Relaxed structures from a DFT study of these cases:
- W on Ga's site with added H near the interface of amorphous SiO2 on amorphous InGaZnO4
- W on Ga's site near the interface of amorphous SiO2 on amorphous InGaZnO4

They can include metastable forms and reference structures, such as a clean host or a free molecule. Learned potentials proposed many of the starting structures, and made any amorphous part.

A periodic cell (Ga19HIn20O150Si35WZn20, charge +4), relaxed in r2SCAN:
246
Lattice="11 0 0 0 11 0 0 0 26.3236" pbc="T T T"
Si 9.367 10.072 0.139
O 7.704 10.059 0.283
O 4.67 10.265 0.292
O 6.758 1.878 0.362
Zn 8.8 2.094 0.396
O 9.952 0.545 0.549
Zn 0.548 5.758 0.47
O 1.685 7.4 0.53
O 4.664 3.656 0.641
Ga 6.261 0.159 0.749
O 1.993 2.396 0.691
O 1.926 10.29 0.73
In 5.478 5.78 0.964
O 9.645 5.966 0.996
O 6.769 7.442 1.116
O 10.102 9.023 1.139
In 0.851 0.844 1.601
O 9.17 3.205 1.949
Zn 2.983 3.655 1.919
In 8.745 7.553 1.865
Ga 1.029 8.685 1.851
O 1.158 4.741 2.131
O 6.123 10.97 2.547
Zn 4.573 9.609 2.62
Ga 10.742 3.687 2.738
O 4.335 5.546 2.674
O 2.725 8.623 2.827
O 0.012 7.494 3.047
O 0.625 10.295 3.128
Zn 7.987 2.453 3.177
O 0.48 2.076 3.254
O 3.561 0.13 3.372
O 6.231 2.959 3.498
O 8.241 8.668 3.572
O 3.488 3.013 3.677
Zn 3.725 7.155 3.665
Ga 5.424 4.575 3.83
O 6.963 5.697 3.815
Zn 0.929 5.947 3.763
Zn 7.46 10.39 3.852
In 5.073 1.338 4.036
Ga 2.239 10.107 4.068
O 5.174 8.418 4.199
O 8.581 0.975 4.251
O 10.386 4.564 4.388
In 10.655 0.75 4.712
Zn 6.859 7.532 4.658
In 10.027 8.285 4.716
O 2.457 6.292 4.905
Ga 2.627 2.335 5.136
In 8.455 5.084 5.121
O 6.267 0.055 5.345
O 1.731 0.747 5.415
O 4.847 4.834 5.58
O 2.607 9.209 5.641
O 8.581 7.077 5.731
O 10.508 9.954 5.765
Zn 5.048 9.481 5.896
O 4.299 2.024 6.025
O 0.244 7.105 6.072
O 7.421 3.488 6.153
Zn 10.869 3.705 6.212
Ga 3.121 5.09 6.224
O 1.849 3.669 6.267
In 7.835 1.297 6.38
O 10.026 1.958 6.379
Ga 1.96 7.668 6.409
Ga 5.54 3.64 6.849
O 6.18 8.073 6.884
O 9.518 4.929 7.149
In 1.977 10.586 7.238
O 3.184 6.567 7.38
Ga 10.106 6.717 7.466
Zn 9.996 9.905 7.618
O 4.255 10.241 7.555
O 8.109 10.577 7.616
Ga 4.512 1.061 7.725
O 6.093 2.021 7.787
Ga 7.557 8.829 7.775
O 3.886 4.041 7.932
Zn 5.218 6.703 7.892
Ga 8.054 4.103 8.021
O 6.36 4.991 8.076
O 1.576 8.664 8.124
O 2.725 1.33 8.285
O 9.22 8.137 8.256
Zn 10.291 1.704 8.379
Ga 2.346 3.115 8.437
O 0.281 0.048 8.452
O 8.446 2.376 8.614
O 0.524 3.249 8.78
O 0.42 6.182 8.786
In 2.304 7.077 9.374
O 4.437 7.708 9.484
Ga 6.782 1.834 9.567
O 5.006 0.797 9.723
Ga 10.908 4.7 9.695
O 6.927 9.024 9.678
In 4.649 9.733 9.708
Zn 4.82 4.226 9.773
O 8.982 4.882 9.768
Zn 0.806 9.657 9.921
H 6.767 8.125 10.036
O 3.082 3.128 10.277
O 6.542 3.528 10.454
O 2.663 10.143 10.506
O 3.522 5.659 10.576
In 2.994 1.157 10.775
O 6.433 6.461 10.764
O 10.269 10.465 10.861
O 7.422 0.843 10.992
In 8.297 9.998 11.038
W 7.938 5.559 11.141
O 1.369 8.024 11.117
O 0.628 4.907 11.388
Ga 4.671 6.929 11.35
O 9.625 2.495 11.635
Zn 2.537 4.334 11.672
O 8.992 6.883 11.685
O 4.751 8.753 11.921
Ga 10.555 0.943 11.973
O 1.308 1.55 12.131
In 7.582 2.505 12.29
In 0.346 6.828 12.493
O 3.743 0.37 12.594
O 7.844 4.628 12.612
In 2.726 9.231 12.643
Zn 10.716 3.708 12.698
O 7.589 9.33 12.844
O 5.59 2.448 13.005
O 4.612 6.306 13.104
Si 4.852 1.071 13.535
Ga 5.715 9.055 13.548
O 9.824 10.949 13.455
O 2.935 4.421 13.568
O 2.151 7.112 13.571
O 10.383 8.335 13.638
O 10.379 5.382 13.684
Zn 8.498 7.821 13.678
O 1.292 10.225 13.878
O 5.977 10.956 13.854
Si 3.272 6.019 13.957
Zn 7.894 0.011 14.19
In 1.797 1.405 14.237
O 10.892 2.492 14.199
Si 10.748 9.81 14.198
O 8.215 1.949 14.254
O 6.588 7.658 14.431
O 4.036 9.159 14.532
In 4.819 3.716 14.608
O 3.947 1.76 14.717
Si 9.537 2.429 15.106
O 6.334 4.949 15.052
Si 9.79 5.359 15.196
O 8.537 6.422 15.221
Si 6.865 6.392 15.438
O 9.216 3.924 15.619
O 3.603 5.824 15.562
O 10.264 9.88 15.751
Si 4.051 9.531 16.137
O 1.655 1.705 16.211
O 10.968 5.808 16.172
O 9.782 1.427 16.338
O 5.374 10.422 16.377
O 7.87 10.749 16.437
O 2.757 10.355 16.61
O 4.341 3.712 16.835
Si 9.494 10.902 16.756
O 6.564 6.867 16.947
O 4.271 8.231 17.05
Si 3.544 5.166 17.069
O 6.172 1.751 17.241
Si 6.476 0.144 17.267
Si 2.348 0.785 17.311
O 2.037 4.92 17.539
Si 0.518 5.51 17.654
Si 4.865 2.503 17.881
Si 5.315 7.313 17.879
O 3.676 1.441 18.002
O 4.415 5.978 18.147
O 9.867 10.616 18.277
O 10.578 4.465 18.436
O 0.537 6.954 18.361
O 1.32 0.53 18.521
O 6.538 10.598 18.779
Si 10.86 0.556 19.189
O 10.11 1.983 19.222
O 5.928 8.049 19.186
O 5.286 3.193 19.267
O 2.598 7.995 19.628
Si 10.361 3.492 19.714
Si 1.132 7.328 19.803
Si 5.931 9.547 19.867
O 4.374 9.854 20.184
O 3.143 4.084 20.422
O 0.695 3.437 20.616
Si 4.723 3.885 20.62
O 9.117 4.028 20.62
O 0.181 8.38 20.564
O 1.266 5.979 20.668
O 0.048 10.99 20.675
Si 3.352 8.784 20.83
O 5.354 5.361 20.86
Si 1.76 4.518 21.112
O 6.704 9.68 21.27
Si 0.63 9.687 21.421
O 2.235 9.622 21.647
O 4.098 7.649 21.738
O 5.006 2.961 21.915
Si 5.045 6.381 22.082
Si 8.841 3.938 22.209
O 7.554 3.032 22.532
O 6.476 6.956 22.529
O 1.915 4.568 22.718
O 6.121 0.81 22.819
O 8.922 8.034 22.849
Si 6.821 10.354 22.761
Si 6.121 2.409 22.945
O 10.199 3.398 22.906
O 8.594 5.395 22.922
O 10.964 9.684 22.876
O 8.421 10.603 22.98
Si 7.915 6.841 23.209
O 4.369 5.482 23.283
Si 9.476 9.461 23.401
Si 2.94 4.973 23.884
O 6.204 9.446 23.94
O 5.738 2.845 24.479
Si 10.601 3.39 24.467
O 0.744 2.268 24.729
O 2.405 6.268 24.723
O 2.994 3.629 24.826
O 7.704 6.86 24.835
O 9.643 9.491 25.004
O 10.928 4.851 25.134
O 2.936 9.015 25.082
O 2.992 0.844 25.171
O 9.144 3.109 25.189
Si 2.233 2.299 25.39
In 6.311 8.363 25.615
In 8.751 5.194 25.651
Si 2.859 7.492 25.686
Si 3.128 10.398 25.937
Si 5.924 3.183 26.049
O 4.426 7.202 26.125
O 6.868 4.513 26.273

A periodic cell (Ga19HIn20O150Si35WZn20, charge +4), relaxed in r2SCAN:
246
Lattice="11 0 0 0 11 0 0 0 26.3236" pbc="T T T"
Si 9.361 10.067 0.145
O 7.697 10.062 0.285
O 4.657 10.276 0.295
O 6.759 1.884 0.36
Zn 8.803 2.084 0.374
O 9.95 0.541 0.549
Zn 0.551 5.769 0.472
O 1.691 7.404 0.53
O 4.664 3.659 0.642
Ga 6.251 0.163 0.735
O 1.988 2.393 0.694
O 1.913 10.289 0.726
In 5.471 5.789 0.954
O 9.65 5.967 1.024
O 6.781 7.437 1.108
O 10.09 9.021 1.149
In 0.847 0.844 1.607
O 9.174 3.209 1.923
Zn 2.982 3.659 1.911
In 8.739 7.552 1.896
Ga 1.031 8.69 1.853
O 1.165 4.745 2.125
O 6.114 10.996 2.536
Zn 4.567 9.626 2.626
Ga 10.743 3.692 2.721
O 4.345 5.568 2.674
O 2.723 8.634 2.831
O 0.012 7.503 3.048
Zn 7.982 2.453 3.139
O 0.62 10.3 3.134
O 0.472 2.082 3.256
O 3.545 0.147 3.364
O 6.243 2.997 3.508
O 8.241 8.675 3.605
O 3.482 3.011 3.665
Zn 3.738 7.178 3.676
Ga 5.449 4.623 3.83
O 6.971 5.756 3.837
Zn 0.93 5.954 3.756
Zn 7.44 10.393 3.838
In 5.055 1.373 4.002
Ga 2.235 10.118 4.074
O 8.581 0.978 4.218
O 5.181 8.445 4.208
O 10.388 4.568 4.369
In 10.649 0.765 4.721
In 10.047 8.313 4.72
Zn 6.869 7.575 4.762
O 2.452 6.315 4.894
Ga 2.615 2.353 5.127
In 8.475 5.102 5.091
O 6.24 0.095 5.316
O 1.727 0.767 5.421
O 4.834 4.864 5.567
O 2.621 9.228 5.647
O 8.632 7.075 5.759
O 10.567 9.967 5.777
Zn 5.038 9.514 5.905
O 4.299 2.056 6.024
O 7.396 3.513 6.146
O 0.241 7.116 6.077
O 1.82 3.687 6.233
Zn 10.854 3.718 6.213
Ga 3.099 5.117 6.215
In 7.808 1.307 6.317
O 9.98 1.981 6.382
Ga 1.947 7.694 6.412
Ga 5.496 3.637 6.811
O 6.223 8.117 6.868
O 9.5 4.937 7.127
In 1.963 10.599 7.247
O 3.172 6.593 7.376
Ga 10.036 6.763 7.436
O 8.144 10.638 7.54
Zn 9.988 9.904 7.616
O 4.262 10.266 7.573
Ga 4.497 1.082 7.734
O 6.073 2.065 7.803
O 3.805 4.048 7.865
Zn 5.213 6.806 7.892
Ga 7.488 8.936 7.926
Ga 8.03 4.105 7.952
O 6.291 4.98 8.116
O 1.544 8.69 8.113
O 2.705 1.343 8.281
O 9.184 8.177 8.299
Zn 10.236 1.706 8.381
Ga 2.278 3.114 8.417
O 0.26 0.072 8.469
O 8.401 2.421 8.683
O 0.466 3.276 8.76
O 0.366 6.225 8.785
In 2.271 7.118 9.369
O 4.398 7.719 9.488
Ga 6.771 1.786 9.561
Zn 4.677 4.369 9.617
O 6.833 9.246 9.64
O 5.002 0.871 9.732
Ga 10.858 4.739 9.685
O 8.93 4.902 9.72
In 4.745 9.744 9.743
Zn 0.783 9.691 9.938
O 3.071 3.148 10.243
O 6.532 3.697 10.461
O 2.679 10.145 10.498
O 3.506 5.686 10.579
In 2.989 1.165 10.758
O 6.443 6.447 10.871
H 9.061 7.313 10.863
O 10.185 10.446 10.855
W 7.612 5.127 11.008
In 8.166 10.037 10.978
O 7.381 0.948 11.064
O 1.331 8.037 11.112
Ga 4.681 6.978 11.33
O 0.619 4.88 11.369
O 9.013 6.724 11.633
O 9.626 2.461 11.697
Zn 2.529 4.342 11.656
O 4.743 8.786 11.928
Ga 10.553 0.885 11.98
O 1.299 1.516 12.121
In 7.693 2.381 12.543
In 0.32 6.795 12.475
O 3.759 0.416 12.585
O 7.896 4.566 12.639
In 2.72 9.221 12.627
Zn 10.751 3.679 12.718
O 7.604 9.353 12.847
O 5.642 2.486 12.995
O 4.592 6.323 13.081
Si 4.885 1.102 13.517
Zn 8.473 7.713 13.484
Ga 5.738 9.068 13.534
O 9.842 10.934 13.487
O 2.928 4.428 13.55
O 2.135 7.117 13.556
O 10.361 8.307 13.615
O 10.434 5.336 13.711
O 6.013 10.991 13.834
Si 3.261 6.028 13.939
O 1.296 10.191 13.882
In 1.825 1.368 14.228
O 10.921 2.455 14.228
Si 10.748 9.764 14.202
Zn 7.93 10.901 14.279
O 6.607 7.631 14.368
O 8.255 1.862 14.453
O 4.07 9.182 14.525
In 4.806 3.745 14.609
O 3.984 1.787 14.701
O 6.346 4.944 15.044
Si 9.621 2.394 15.208
Si 9.818 5.347 15.208
O 8.554 6.39 15.174
Si 6.893 6.392 15.402
O 3.608 5.818 15.545
O 9.283 3.902 15.67
O 10.283 9.838 15.764
Si 4.092 9.55 16.128
O 1.72 1.731 16.197
O 10.972 5.837 16.195
O 9.898 1.387 16.426
O 5.427 10.43 16.369
O 7.92 10.745 16.48
O 2.8 10.378 16.6
O 4.354 3.722 16.84
Si 9.551 10.859 16.798
O 6.592 6.893 16.906
O 4.298 8.249 17.043
Si 3.562 5.182 17.065
Si 6.509 0.157 17.282
Si 2.387 0.803 17.307
O 6.203 1.763 17.251
O 2.058 4.957 17.55
Si 0.529 5.522 17.669
Si 4.894 2.518 17.884
Si 5.352 7.327 17.855
O 3.712 1.448 18.013
O 4.453 5.993 18.127
O 9.919 10.565 18.32
O 10.61 4.445 18.435
O 0.521 6.955 18.396
O 1.348 0.542 18.505
O 6.549 10.615 18.795
Si 10.902 0.545 19.203
O 10.132 1.962 19.235
O 5.967 8.056 19.167
O 5.309 3.212 19.269
O 2.6 7.985 19.647
Si 10.386 3.475 19.714
Si 1.129 7.328 19.832
Si 5.949 9.545 19.868
O 4.388 9.835 20.183
O 3.162 4.113 20.421
O 0.719 3.426 20.618
Si 4.74 3.895 20.623
O 9.135 4.014 20.609
O 0.193 8.387 20.6
O 0.117 0.003 20.693
O 1.258 5.977 20.696
Si 3.368 8.771 20.841
O 5.386 5.363 20.876
Si 1.773 4.518 21.119
O 6.716 9.675 21.275
Si 0.661 9.691 21.45
O 4.114 7.637 21.747
O 2.265 9.607 21.677
O 5.008 2.961 21.913
Si 5.064 6.377 22.099
Si 8.85 3.942 22.196
O 7.558 3.045 22.527
O 6.486 6.966 22.556
O 1.932 4.554 22.724
O 6.135 0.816 22.81
O 8.938 8.044 22.844
Si 6.833 10.36 22.761
Si 6.128 2.414 22.941
O 10.206 3.405 22.901
O 8.611 5.407 22.887
O 10.981 9.704 22.898
O 8.434 10.61 22.98
Si 7.939 6.844 23.205
O 4.383 5.476 23.296
Si 9.488 9.469 23.406
Si 2.951 4.971 23.891
O 6.215 9.462 23.948
O 5.741 2.846 24.477
Si 10.599 3.402 24.464
O 0.739 2.278 24.732
O 2.41 6.268 24.722
O 2.996 3.631 24.839
O 7.739 6.859 24.834
O 9.637 9.486 25.011
O 10.923 4.862 25.139
O 2.93 9.019 25.078
O 2.98 0.846 25.169
O 9.139 3.119 25.181
Si 2.227 2.301 25.394
In 6.338 8.358 25.606
In 8.756 5.196 25.68
Si 2.863 7.497 25.682
Si 3.119 10.401 25.936
Si 5.924 3.188 26.045
O 4.433 7.212 26.113
O 6.863 4.521 26.269

A periodic cell (Ga19HIn20O150Si35WZn20, charge +4), relaxed in r2SCAN:
246
Lattice="11 0 0 0 11 0 0 0 26.3236" pbc="T T T"
Si 9.366 10.056 0.14
O 7.702 10.054 0.271
O 4.681 10.261 0.271
O 6.773 1.878 0.351
Zn 8.817 2.085 0.378
O 9.957 0.532 0.538
Zn 0.546 5.759 0.476
O 1.699 7.391 0.51
O 4.672 3.641 0.642
Ga 6.266 0.16 0.729
O 1.999 2.375 0.693
O 1.935 10.272 0.72
In 5.471 5.777 0.933
O 9.638 5.967 0.995
O 6.751 7.448 1.109
O 10.09 9.018 1.155
In 0.854 0.818 1.591
Ga 1.075 8.67 1.84
O 9.201 3.202 1.93
Zn 3.003 3.628 1.919
In 8.719 7.547 1.859
O 1.191 4.729 2.118
O 6.15 10.986 2.531
Zn 4.618 9.607 2.633
Ga 10.782 3.667 2.718
O 4.379 5.547 2.67
O 2.774 8.621 2.816
O 0.07 7.473 3.008
Zn 8.021 2.423 3.143
O 0.659 10.271 3.133
O 0.496 2.05 3.24
O 3.593 0.136 3.355
O 6.282 2.978 3.498
O 8.266 8.656 3.589
O 3.519 2.992 3.68
Zn 3.793 7.166 3.662
Ga 5.485 4.604 3.822
O 7.006 5.741 3.835
Zn 0.979 5.938 3.761
Zn 7.473 10.375 3.833
In 5.097 1.359 4.01
Ga 2.284 10.107 4.06
O 8.623 0.952 4.22
O 5.231 8.431 4.208
O 10.44 4.537 4.37
In 10.103 8.322 4.645
In 10.697 0.748 4.725
Zn 6.914 7.553 4.768
O 2.518 6.298 4.879
In 8.514 5.057 5.059
Ga 2.681 2.341 5.163
O 6.283 0.076 5.316
O 1.776 0.759 5.428
O 4.88 4.838 5.562
O 2.705 9.231 5.633
O 8.72 7.042 5.708
O 10.604 9.94 5.758
Zn 5.074 9.502 5.91
O 0.318 7.11 5.99
O 4.366 2.043 6.058
O 7.432 3.484 6.14
Zn 10.908 3.692 6.211
Ga 3.157 5.114 6.214
In 7.851 1.279 6.319
O 1.881 3.682 6.255
O 10.024 1.962 6.376
Ga 2.012 7.693 6.379
Ga 5.535 3.616 6.818
O 6.276 8.095 6.856
O 9.538 4.914 7.102
Ga 10.075 6.752 7.293
In 2.037 10.592 7.252
O 3.224 6.595 7.363
O 8.217 10.608 7.536
Zn 10.054 9.848 7.604
O 4.321 10.26 7.593
Ga 4.573 1.073 7.8
O 6.158 2.052 7.842
O 3.885 4.056 7.897
Ga 8.046 4.115 7.939
Zn 5.239 6.813 7.902
Ga 7.532 8.92 7.926
O 6.334 4.988 8.093
O 1.569 8.677 8.061
O 2.761 1.339 8.29
O 9.216 8.098 8.259
O 0.31 0.048 8.444
Zn 10.283 1.676 8.368
Ga 2.369 3.116 8.431
O 8.512 2.492 8.716
O 0.407 6.202 8.714
O 0.543 3.238 8.76
In 2.283 7.135 9.341
H 9.117 6.101 9.476
O 4.404 7.729 9.497
Ga 6.871 1.884 9.608
Ga 10.986 4.715 9.649
O 6.869 9.201 9.638
Zn 4.811 4.367 9.668
O 8.983 5.145 9.67
O 5.028 0.877 9.776
In 4.788 9.748 9.773
Zn 0.786 9.725 9.959
O 3.135 3.15 10.262
O 6.728 3.718 10.474
O 2.684 10.149 10.503
O 3.492 5.682 10.555
In 2.994 1.167 10.766
O 10.179 10.522 10.812
O 6.334 6.405 10.986
In 8.196 9.981 10.994
O 7.435 0.916 11.054
O 1.305 8.044 11.082
W 7.682 5.326 11.278
O 0.625 4.902 11.363
Ga 4.592 6.986 11.361
O 9.571 2.579 11.687
Zn 2.55 4.345 11.655
O 8.908 6.613 11.732
Ga 10.488 0.974 11.94
O 4.704 8.797 11.941
O 1.25 1.581 12.079
In 0.261 6.82 12.441
In 7.603 2.421 12.486
In 2.678 9.23 12.638
O 3.641 0.434 12.66
Zn 10.772 3.703 12.732
O 7.626 4.567 12.848
O 7.561 9.335 12.857
O 5.55 2.476 12.967
O 4.512 6.342 13.115
O 9.782 10.963 13.42
Si 4.823 1.104 13.546
Zn 8.429 7.713 13.533
O 2.872 4.431 13.563
O 2.058 7.125 13.555
O 10.302 8.337 13.559
Ga 5.692 9.058 13.553
O 10.404 5.355 13.709
O 1.235 10.211 13.848
O 5.952 10.983 13.812
Si 3.178 6.037 13.964
Si 10.682 9.798 14.147
In 1.796 1.372 14.191
O 10.874 2.445 14.206
Zn 7.875 10.925 14.234
O 8.198 1.877 14.4
O 6.556 7.627 14.396
O 4.015 9.165 14.533
In 4.768 3.757 14.606
O 3.967 1.799 14.753
Si 9.56 2.396 15.169
O 6.255 4.967 15.158
Si 9.78 5.349 15.206
O 8.511 6.39 15.189
Si 6.849 6.406 15.449
O 9.235 3.902 15.643
O 3.512 5.836 15.567
O 10.206 9.857 15.707
Si 4.039 9.541 16.134
O 1.663 1.71 16.163
O 10.934 5.826 16.2
O 9.828 1.398 16.397
O 5.369 10.432 16.354
O 7.859 10.75 16.456
O 2.742 10.364 16.599
O 4.291 3.724 16.842
Si 9.489 10.868 16.764
O 6.581 6.939 16.947
Si 3.51 5.183 17.078
O 4.26 8.252 17.061
O 6.151 1.762 17.233
Si 6.455 0.158 17.265
Si 2.334 0.8 17.285
O 2.013 4.95 17.583
Si 0.484 5.515 17.678
Si 4.841 2.514 17.869
Si 5.314 7.333 17.876
O 3.659 1.444 17.993
O 4.423 5.99 18.126
O 9.873 10.567 18.28
O 10.556 4.44 18.436
O 0.479 6.95 18.403
O 1.294 0.559 18.486
O 6.5 10.609 18.777
Si 10.848 0.541 19.181
O 10.074 1.957 19.238
O 5.914 8.054 19.198
O 5.274 3.194 19.257
O 2.57 7.982 19.647
Si 10.345 3.468 19.715
Si 1.103 7.315 19.834
Si 5.911 9.554 19.87
O 4.353 9.847 20.196
O 3.135 4.082 20.417
O 0.688 3.413 20.604
Si 4.716 3.883 20.611
O 9.111 4.021 20.624
O 0.163 8.365 20.61
O 1.245 5.961 20.691
O 0.069 10.978 20.663
Si 3.338 8.771 20.841
O 5.349 5.359 20.85
Si 1.749 4.496 21.111
O 6.699 9.69 21.265
Si 0.626 9.684 21.437
O 4.091 7.636 21.744
O 2.229 9.607 21.671
O 5.004 2.96 21.905
Si 5.042 6.371 22.078
Si 8.839 3.935 22.212
O 7.552 3.032 22.539
O 6.473 6.947 22.526
O 1.914 4.529 22.717
O 6.113 0.811 22.815
O 8.919 8.034 22.841
Si 6.81 10.355 22.758
Si 6.115 2.408 22.939
O 10.203 3.399 22.903
O 8.596 5.393 22.928
O 10.952 9.711 22.887
O 8.408 10.6 22.998
Si 7.913 6.84 23.205
O 4.369 5.464 23.275
Si 9.467 9.459 23.406
Si 2.938 4.96 23.875
O 6.183 9.442 23.928
O 5.728 2.839 24.475
Si 10.606 3.392 24.464
O 0.744 2.267 24.731
O 2.399 6.267 24.691
O 2.994 3.629 24.837
O 7.703 6.864 24.832
O 9.641 9.463 25.01
O 10.931 4.852 25.136
O 2.941 9.011 25.062
O 2.991 0.838 25.163
O 9.145 3.111 25.18
Si 2.235 2.293 25.391
In 8.754 5.196 25.642
In 6.305 8.366 25.603
Si 2.861 7.486 25.655
Si 3.137 10.39 25.923
Si 5.93 3.177 26.04
O 4.428 7.19 26.088
O 6.868 4.513 26.257

A periodic cell (Ga19HIn20O150Si35WZn20, charge +4), relaxed in HSE06:
246
Lattice="11 0 0 0 11 0 0 0 26.3236" pbc="T T T"
Si 9.356 10.075 0.106
O 6.734 1.873 0.333
O 7.696 10.048 0.275
O 4.62 10.294 0.331
Zn 8.778 2.103 0.395
Zn 0.561 5.728 0.447
O 9.928 0.544 0.531
O 1.698 7.384 0.538
O 4.659 3.652 0.64
Ga 6.248 0.152 0.713
O 1.952 2.364 0.664
O 1.889 10.293 0.718
In 5.477 5.766 0.928
O 9.658 5.934 0.968
O 6.828 7.388 1.075
O 10.128 9.027 1.077
In 0.806 0.836 1.602
In 8.819 7.549 1.808
Ga 1.036 8.697 1.832
Zn 2.952 3.568 1.913
O 9.134 3.174 1.975
O 1.126 4.712 2.14
O 6.134 0.009 2.515
Zn 4.533 9.638 2.561
O 4.465 5.565 2.7
Ga 10.689 3.698 2.773
O 2.704 8.628 2.811
O 10.986 7.508 3.033
O 0.626 10.3 3.123
O 0.429 2.071 3.247
Zn 8.02 2.433 3.259
O 3.548 0.123 3.369
O 8.305 8.691 3.47
Zn 3.714 7.162 3.628
O 3.498 2.953 3.65
O 6.305 2.938 3.782
Zn 0.892 5.946 3.751
Zn 7.453 10.38 3.817
Ga 5.516 4.595 3.862
O 7.083 5.661 3.865
In 5.087 1.281 4.023
O 5.165 8.433 4.119
Ga 2.235 10.098 4.079
O 8.591 0.933 4.324
Zn 6.839 7.55 4.35
O 10.323 4.595 4.415
In 10.687 0.749 4.743
In 10.063 8.335 4.706
O 2.451 6.3 4.85
Ga 2.654 2.321 5.131
In 8.454 5.237 5.343
O 6.249 10.97 5.305
O 1.758 0.747 5.423
O 4.841 4.766 5.572
O 2.599 9.181 5.636
O 8.427 7.35 5.717
O 10.64 9.938 5.772
Zn 5.087 9.383 5.942
O 4.317 1.962 6.009
O 0.223 7.078 6.071
Zn 10.927 3.729 6.221
Ga 3.158 5.163 6.163
O 10.041 1.99 6.346
O 1.963 3.678 6.301
In 7.894 1.099 6.436
Ga 1.949 7.654 6.426
O 7.264 3.916 6.556
Ga 5.455 3.396 6.715
O 6.117 7.973 6.944
O 9.615 4.98 7.145
Ga 7.832 8.445 7.241
O 8.206 10.261 7.336
In 2.011 10.541 7.256
O 3.09 6.51 7.393
O 6.198 1.792 7.635
O 4.226 10.146 7.576
Ga 4.558 0.932 7.742
Ga 10.39 6.645 7.663
Zn 10.091 9.805 7.663
O 4.162 3.953 8.012
O 1.533 8.611 8.131
O 2.787 1.317 8.239
Ga 8.196 4.117 8.219
Zn 10.376 1.694 8.347
Zn 5.603 6.782 8.326
O 9.342 8.016 8.251
Ga 2.471 3.108 8.379
O 0.327 0.022 8.451
O 8.483 2.242 8.523
O 0.64 3.208 8.724
O 7.167 5.668 8.912
O 0.619 6.05 8.9
In 2.406 7.073 9.404
Ga 6.814 1.698 9.497
O 4.441 7.692 9.585
O 5.046 0.776 9.669
Ga 0.057 4.557 9.8
O 9.221 4.661 9.781
O 6.889 9.094 9.81
In 4.745 9.711 9.791
Zn 4.783 4.084 9.944
Zn 0.838 9.635 9.974
H 6.76 8.227 10.244
O 3.029 3.108 10.285
O 6.517 3.374 10.261
O 2.71 10.134 10.475
O 3.65 5.611 10.671
In 2.971 1.133 10.758
W 8 5.775 10.796
O 10.273 10.443 10.866
O 7.487 0.843 10.994
O 6.517 6.762 11.137
O 1.442 8.011 11.143
In 8.304 9.961 11.071
O 9.221 6.968 11.243
O 0.707 4.884 11.484
Ga 4.711 6.929 11.495
O 9.68 2.499 11.6
Zn 2.579 4.337 11.74
Ga 10.562 0.942 11.948
O 4.71 8.78 12.004
O 1.325 1.487 12.138
In 7.607 2.628 12.15
O 7.948 4.734 12.208
In 0.291 6.852 12.45
O 3.809 0.408 12.527
Zn 10.622 3.771 12.716
In 2.719 9.212 12.684
O 7.596 9.374 12.922
O 5.633 2.507 12.978
O 4.554 6.384 13.249
O 9.857 -0.001 13.455
Si 4.872 1.133 13.488
O 2.952 4.442 13.635
O 2.063 7.101 13.617
O 10.35 8.373 13.6
Ga 5.703 9.106 13.607
O 10.275 5.46 13.672
O 5.959 0.011 13.888
Zn 8.479 7.948 13.898
O 1.298 10.22 13.895
Si 3.201 6.049 14.042
Zn 7.886 0.115 14.1
O 8.245 2.032 14.143
In 1.785 1.433 14.224
O 10.916 2.565 14.205
Si 10.744 9.833 14.184
O 3.932 1.822 14.641
In 4.825 3.756 14.589
O 6.571 7.738 14.563
O 4.017 9.198 14.574
O 6.336 4.986 15.003
Si 9.534 2.463 15.061
Si 9.756 5.386 15.203
O 8.515 6.457 15.308
Si 6.837 6.409 15.482
O 9.191 3.944 15.606
O 3.522 5.867 15.64
O 10.209 9.875 15.722
O 1.653 1.663 16.196
O 10.967 5.79 16.161
Si 4.045 9.542 16.177
O 9.753 1.432 16.272
O 5.348 10.457 16.416
O 7.846 10.775 16.471
O 2.747 10.333 16.682
Si 9.469 10.919 16.728
O 4.34 3.739 16.842
O 6.524 6.779 17.014
Si 3.502 5.164 17.111
O 4.295 8.236 17.068
Si 6.462 0.161 17.299
Si 2.344 0.783 17.323
O 6.167 1.768 17.283
O 2.001 4.879 17.579
Si 0.493 5.495 17.65
Si 4.851 2.524 17.886
Si 5.286 7.292 17.917
O 3.664 1.467 17.994
O 4.346 5.99 18.199
O 9.889 10.633 18.235
O 10.528 4.473 18.43
O 0.518 6.939 18.357
O 1.326 0.571 18.546
O 6.515 10.597 18.806
Si 10.855 0.565 19.172
O 10.094 1.984 19.204
O 5.909 8.041 19.213
O 5.248 3.212 19.277
O 2.566 7.992 19.634
Si 10.327 3.49 19.696
Si 1.101 7.326 19.797
Si 5.901 9.542 19.879
O 4.343 9.843 20.192
O 3.108 4.096 20.455
O 0.148 8.383 20.546
O 0.652 3.458 20.61
Si 4.687 3.89 20.63
O 9.067 3.992 20.593
O 1.23 5.992 20.683
O 0.021 10.987 20.656
Si 3.319 8.778 20.832
O 5.33 5.359 20.877
Si 1.717 4.53 21.12
O 6.655 9.668 21.292
Si 0.6 9.687 21.4
O 2.201 9.616 21.644
O 4.062 7.644 21.745
O 4.973 2.951 21.91
Si 5.007 6.379 22.089
Si 8.801 3.921 22.178
O 7.517 3.028 22.533
O 6.429 6.953 22.565
O 1.864 4.577 22.728
O 6.087 0.805 22.825
O 8.57 5.396 22.846
O 8.881 8.041 22.813
Si 6.79 10.355 22.767
Si 6.086 2.402 22.936
O 10.152 3.384 22.887
O 10.929 9.683 22.852
O 8.391 10.608 22.957
Si 7.901 6.827 23.167
O 4.325 5.473 23.277
Si 9.442 9.464 23.366
Si 2.904 4.962 23.883
O 6.2 9.468 23.978
Si 10.578 3.384 24.438
O 5.699 2.84 24.467
O 0.714 2.257 24.696
O 2.403 6.25 24.75
O 2.96 3.613 24.818
O 7.735 6.831 24.799
O 9.601 9.495 24.969
O 10.912 4.841 25.1
O 2.929 9.006 25.095
O 2.957 0.828 25.15
O 9.135 3.113 25.187
Si 2.196 2.278 25.364
In 8.747 5.179 25.638
In 6.368 8.316 25.588
Si 2.866 7.484 25.693
Si 3.099 10.397 25.937
Si 5.904 3.176 26.028
O 4.438 7.205 26.122
O 6.852 4.503 26.241
